Relaxed structures from a DFT study of the (323) twin boundary in C11b MoSi2

They can include metastable forms and reference structures, such as a clean host or a free molecule. Learned potentials proposed many of the starting structures, and made any amorphous part.

One form of the boundary (30 Mo and 60 Si atoms), relaxed in r2SCAN:
90
Lattice="5.4376 -5.6431 0 3.0108 5.6431 0 0 0 25.5693" pbc="T T T"
Si 5.405 -2.519 0.794
Mo 3.607 -0.636 0.8
Si 1.809 1.246 0.778
Si 3.02 -3.034 1.639
Mo 4.821 -4.921 1.661
Si 1.177 -1.154 1.66
Si 7.236 -1.656 2.493
Si 5.411 0.215 2.516
Mo 3.605 2.094 2.476
Mo 4.797 -2.186 3.329
Si 3.011 -0.309 3.304
Si 1.186 1.587 3.292
Si 5.388 2.928 4.131
Si 7.223 1.06 4.213
Mo 3.598 4.811 4.201
Mo 4.804 0.559 4.989
Si 3.038 2.424 5.014
Si 6.636 -1.367 5.072
Mo 6.069 -3.675 5.713
Si 4.279 -1.851 5.735
Si 2.351 0.128 5.701
Mo 7.287 0.26 6.828
Si 5.43 2.134 6.856
Si 3.576 4.033 6.85
Si 4.851 -2.972 7.787
Mo 3.005 -1.144 7.778
Si 1.251 0.719 7.8
Si 5.487 -0.563 8.447
Si 3.619 1.28 8.558
Mo 1.829 3.157 8.557
Si 7.841 -0.086 9.353
Mo 6.046 1.824 9.371
Si 4.227 3.687 9.4
Si 5.467 -3.319 10.242
Si 3.639 -1.433 10.246
Mo 1.829 0.442 10.245
Si 2.415 2.836 11.038
Mo 6.057 -0.922 11.059
Si 4.258 0.966 11.068
Si 6.635 1.477 11.9
Mo 4.841 3.363 11.922
Si 3.042 5.243 11.917
Mo 6.054 -3.645 12.754
Si 4.26 -1.762 12.756
Si 2.418 0.113 12.751
Si 6.639 -1.246 13.563
Mo 4.842 0.636 13.585
Si 3.043 2.519 13.579
Si 7.271 1.154 14.445
Si 5.428 3.034 14.424
Mo 3.627 4.921 14.446
Mo 4.843 -2.094 15.26
Si 3.037 -0.215 15.3
Si 1.212 1.656 15.277
Si 7.263 -1.587 16.076
Si 5.438 0.309 16.089
Mo 3.651 2.186 16.113
Si 3.06 -2.928 16.916
Mo 4.851 -4.811 16.985
Si 1.225 -1.06 16.997
Si 5.41 -2.424 17.799
Mo 3.645 -0.559 17.774
Si 1.812 1.367 17.856
Si 6.097 -0.128 18.486
Si 4.17 1.851 18.52
Mo 2.379 3.675 18.497
Si 4.872 -4.033 19.635
Si 3.019 -2.134 19.641
Mo 1.162 -0.26 19.612
Si 7.198 -0.719 20.585
Mo 5.443 1.144 20.563
Si 3.597 2.972 20.571
Si 2.961 0.563 21.231
Mo 6.62 -3.157 21.341
Si 4.829 -1.28 21.343
Si 0.608 0.086 22.137
Si 4.222 -3.687 22.185
Mo 2.402 -1.824 22.155
Mo 6.62 -0.442 23.029
Si 4.809 1.433 23.03
Si 2.981 3.319 23.027
Si 6.033 -2.836 23.823
Mo 2.391 0.922 23.844
Si 4.19 -0.966 23.853
Si 5.406 -5.243 24.702
Mo 3.608 -3.363 24.707
Si 1.813 -1.477 24.685
Si 6.03 -0.113 25.536
Si 4.189 1.762 25.54
Mo 2.394 3.645 25.539

One form of the boundary (30 Mo and 60 Si atoms), relaxed in r2SCAN:
90
Lattice="5.4376 -5.6431 0 3.0108 5.6431 0 0 0 25.7805" pbc="T T T"
Si 6.733 -1.306 0.033
Mo 4.935 0.578 0.031
Si 3.142 2.464 0.023
Si 4.357 -1.818 0.842
Si 2.513 0.058 0.841
Mo 6.148 -3.699 0.853
Si 6.733 1.42 1.727
Mo 4.944 3.301 1.699
Si 3.138 5.183 1.695
Si 4.343 0.916 2.531
Si 2.514 2.785 2.539
Mo 6.149 -0.973 2.574
Mo 1.933 0.381 3.341
Si 5.531 -3.394 3.351
Si 3.717 -1.482 3.374
Si 4.316 3.659 4.24
Si 7.958 -0.143 4.261
Mo 6.137 1.78 4.259
Si 3.706 1.212 5.049
Mo 1.867 3.068 5.007
Si 5.561 -0.612 5.083
Si 4.865 -2.903 5.802
Si 1.353 0.719 5.79
Mo 3.064 -1.13 5.902
Si 4.694 2.517 6.802
Mo 3.006 4.528 6.761
Si 6.706 0.732 6.914
Mo 5.929 -3.737 7.901
Si 4.233 -1.867 7.949
Si 2.199 0.057 7.994
Si 6.587 -1.246 8.591
Si 2.923 2.521 8.636
Mo 4.702 0.616 8.668
Si 7.131 1.111 9.53
Si 5.287 2.982 9.59
Mo 3.507 4.898 9.644
Mo 4.7 -2.127 10.364
Si 2.907 -0.241 10.411
Si 1.088 1.642 10.392
Si 7.133 -1.607 11.214
Si 5.3 0.271 11.186
Mo 3.507 2.144 11.214
Mo 4.718 -4.852 12.07
Si 2.927 -2.972 12.07
Si 1.087 -1.102 12.078
Si 5.307 -2.464 12.914
Mo 3.513 -0.578 12.921
Si 1.715 1.306 12.923
Si 5.935 -0.058 13.731
Si 4.092 1.818 13.733
Mo 2.301 3.699 13.743
Si 5.31 -5.183 14.585
Mo 3.505 -3.301 14.589
Si 1.715 -1.42 14.618
Si 5.935 -2.785 15.429
Si 4.105 -0.916 15.422
Mo 2.3 0.973 15.465
Mo 6.516 -0.381 16.231
Si 2.917 3.394 16.241
Si 4.732 1.482 16.264
Si 4.132 -3.659 17.131
Mo 2.311 -1.78 17.149
Si 0.49 0.143 17.151
Mo 6.581 -3.068 17.898
Si 4.743 -1.212 17.939
Si 2.887 0.612 17.973
Si 7.096 -0.719 18.68
Si 3.583 2.903 18.693
Mo 5.385 1.13 18.793
Mo 5.442 -4.528 19.652
Si 3.755 -2.517 19.692
Si 1.743 -0.732 19.804
Si 4.216 1.867 20.839
Mo 2.519 3.737 20.792
Si 6.25 -0.057 20.884
Si 5.525 -2.521 21.526
Si 1.862 1.246 21.481
Mo 3.747 -0.616 21.558
Si 1.317 -1.111 22.42
Mo 4.941 -4.898 22.535
Si 3.161 -2.982 22.481
Si 7.36 -1.642 23.282
Si 5.542 0.241 23.301
Mo 3.748 2.127 23.254
Mo 4.942 -2.144 24.104
Si 3.148 -0.271 24.076
Si 1.315 1.607 24.104
Si 7.361 1.102 24.968
Si 5.521 2.972 24.96
Mo 3.73 4.852 24.961

One form of the boundary (30 Mo and 60 Si atoms), relaxed in r2SCAN:
90
Lattice="5.4376 -5.6431 0 3.0108 5.6431 0 0 0 25.5906" pbc="T T T"
Mo 6.163 -1.869 0.013
Si 4.368 0.015 0.012
Si 2.516 1.891 0.011
Si 5.57 -4.266 0.846
Si 3.743 -2.382 0.877
Mo 1.934 -0.5 0.86
Si 4.367 2.735 1.631
Mo 6.165 0.854 1.691
Si 2.527 4.618 1.677
Si 3.73 0.334 2.545
Mo 1.926 2.216 2.542
Si 5.583 -1.544 2.553
Si 4.914 -3.958 3.389
Mo 3.139 -2.041 3.364
Si 1.336 -0.155 3.452
Si 3.759 3.068 4.018
Mo 7.386 -0.718 4.191
Si 5.551 1.207 4.192
Si 4.951 -1.234 5.034
Si 6.618 -3.417 5.101
Mo 3.197 0.703 5.055
Mo 4.228 -3.492 5.869
Si 2.574 -1.507 6.124
Si 2.904 3.383 6.243
Si 6.586 -0.114 6.472
Si 4.824 1.776 6.615
Mo 0.575 0.057 6.886
Si 6.374 -3.127 7.694
Mo 4.689 -1.112 7.714
Si 2.809 0.637 7.794
Si 7.15 -0.756 8.67
Mo 3.445 3.002 8.668
Si 5.321 1.147 8.804
Si 2.902 -2.066 9.363
Si 1.076 -0.232 9.39
Mo 4.71 -3.966 9.458
Si 5.282 -1.573 10.259
Mo 3.503 0.308 10.291
Si 1.687 2.184 10.26
Mo 7.725 -1.047 11.137
Si 4.095 2.718 11.141
Si 5.93 0.83 11.194
Si 5.308 -4.29 11.929
Mo 3.495 -2.409 11.965
Si 1.695 -0.529 11.966
Si 5.932 -1.891 12.807
Si 4.08 -0.015 12.807
Mo 2.285 1.869 12.809
Si 2.879 4.266 13.641
Mo 6.515 0.5 13.656
Si 4.705 2.382 13.672
Si 4.081 -2.735 14.426
Si 5.922 -4.618 14.473
Mo 2.284 -0.854 14.487
Mo 6.523 -2.216 15.338
Si 4.718 -0.334 15.34
Si 2.866 1.544 15.348
Si 7.112 0.155 16.247
Mo 5.31 2.041 16.16
Si 3.534 3.958 16.184
Si 4.689 -3.068 16.813
Si 2.898 -1.207 16.988
Mo 1.062 0.718 16.986
Si 3.497 1.234 17.83
Mo 5.252 -0.703 17.85
Si 1.83 3.417 17.897
Mo 4.221 3.492 18.664
Si 5.874 1.507 18.92
Si 5.544 -3.383 19.039
Si 1.862 0.114 19.267
Si 3.625 -1.776 19.41
Mo 7.874 -0.057 19.682
Mo 3.76 1.112 20.509
Si 2.074 3.127 20.489
Si 5.64 -0.637 20.589
Mo 5.003 -3.002 21.464
Si 1.298 0.756 21.465
Si 3.128 -1.147 21.599
Si 7.372 0.232 22.186
Si 5.546 2.066 22.158
Mo 3.738 3.966 22.254
Si 6.761 -2.184 23.056
Mo 4.946 -0.308 23.086
Si 3.166 1.573 23.054
Si 4.354 -2.718 23.937
Mo 0.723 1.047 23.932
Si 2.519 -0.83 23.989
Si 3.14 4.29 24.725
Si 6.753 0.529 24.762
Mo 4.953 2.409 24.761

The cleaved cell (30 Mo and 60 Si atoms), relaxed in r2SCAN:
90
Lattice="5.4376 -5.6431 0 3.0108 5.6431 0 0 0 38.5693" pbc="T T F"
Si 2.873 4.947 7.014
Mo 4.57 3.089 7.138
Si 6.329 1.24 7.178
Si 3.937 -2.061 7.926
Si 2.095 -0.179 7.891
Mo 5.718 -3.944 7.957
Si 6.346 -1.534 8.563
Si 2.745 2.25 8.57
Mo 4.56 0.335 8.718
Si 5.129 2.766 9.53
Si 6.971 0.863 9.551
Mo 3.324 4.655 9.566
Mo 4.534 -2.377 10.41
Si 2.737 -0.489 10.378
Si 0.916 1.402 10.354
Si 6.968 -1.851 11.182
Si 5.134 0.02 11.178
Mo 3.335 1.905 11.207
Mo 7.56 0.547 12.079
Si 5.761 2.432 12.057
Si 3.92 4.306 12.051
Si 5.141 -2.7 12.891
Mo 3.337 -0.815 12.912
Si 1.537 1.067 12.891
Si 5.763 -0.295 13.717
Si 3.923 1.579 13.701
Mo 2.125 3.462 13.732
Si 8.152 0.22 14.564
Mo 6.349 2.105 14.596
Si 4.554 3.983 14.586
Si 5.759 -3.03 15.441
Si 3.937 -1.158 15.417
Mo 2.127 0.735 15.41
Si 4.547 1.243 16.218
Si 2.723 3.136 16.23
Mo 6.374 -0.629 16.262
Si 3.951 -3.874 17.136
Mo 2.137 -1.982 17.13
Si 0.346 -0.101 17.051
Mo 6.37 -3.374 17.924
Si 2.697 0.404 17.942
Si 4.533 -1.447 17.998
Mo 5.107 0.861 18.642
Si 3.384 2.7 18.626
Si 6.886 -0.965 18.665
Mo 3.881 -3.08 19.749
Si 5.736 -4.948 19.786
Si 2.152 -1.213 19.774
Si 6.315 0.151 20.719
Si 4.476 2.105 20.729
Mo 2.724 3.969 20.699
Si 5.68 -2.253 21.382
Mo 3.9 -0.331 21.475
Si 2.111 1.546 21.492
Mo 5.123 -4.642 22.289
Si 3.324 -2.731 22.283
Si 1.504 -0.862 22.331
Si 7.526 -1.386 23.175
Si 5.701 0.502 23.171
Mo 3.901 2.384 23.163
Mo 5.107 -1.9 23.977
Si 3.31 -0.012 23.969
Si 1.472 1.858 23.998
Si 4.525 -4.295 24.835
Mo 0.885 -0.538 24.84
Si 2.686 -2.419 24.854
Si 6.908 -1.055 25.68
Mo 5.108 0.827 25.661
Si 3.305 2.71 25.683
Mo 6.318 -3.456 26.493
Si 4.518 -1.572 26.504
Si 2.682 0.304 26.514
Si 3.894 -3.98 27.385
Mo 2.093 -2.096 27.363
Si 0.289 -0.208 27.386
Mo 6.302 -0.734 28.162
Si 4.506 1.154 28.188
Si 2.684 3.043 28.214
Si 5.73 -3.139 29.015
Si 3.887 -1.233 29.036
Mo 2.082 0.655 29.004
Mo 6.329 1.977 29.85
Si 8.114 0.106 29.995
Si 4.514 3.892 29.993
Si 5.705 -0.416 30.642
Mo 2.048 3.342 30.615
Si 3.864 1.464 30.675
Si 5.085 -2.757 31.384
Mo 3.325 -0.911 31.43
Si 1.638 0.948 31.555
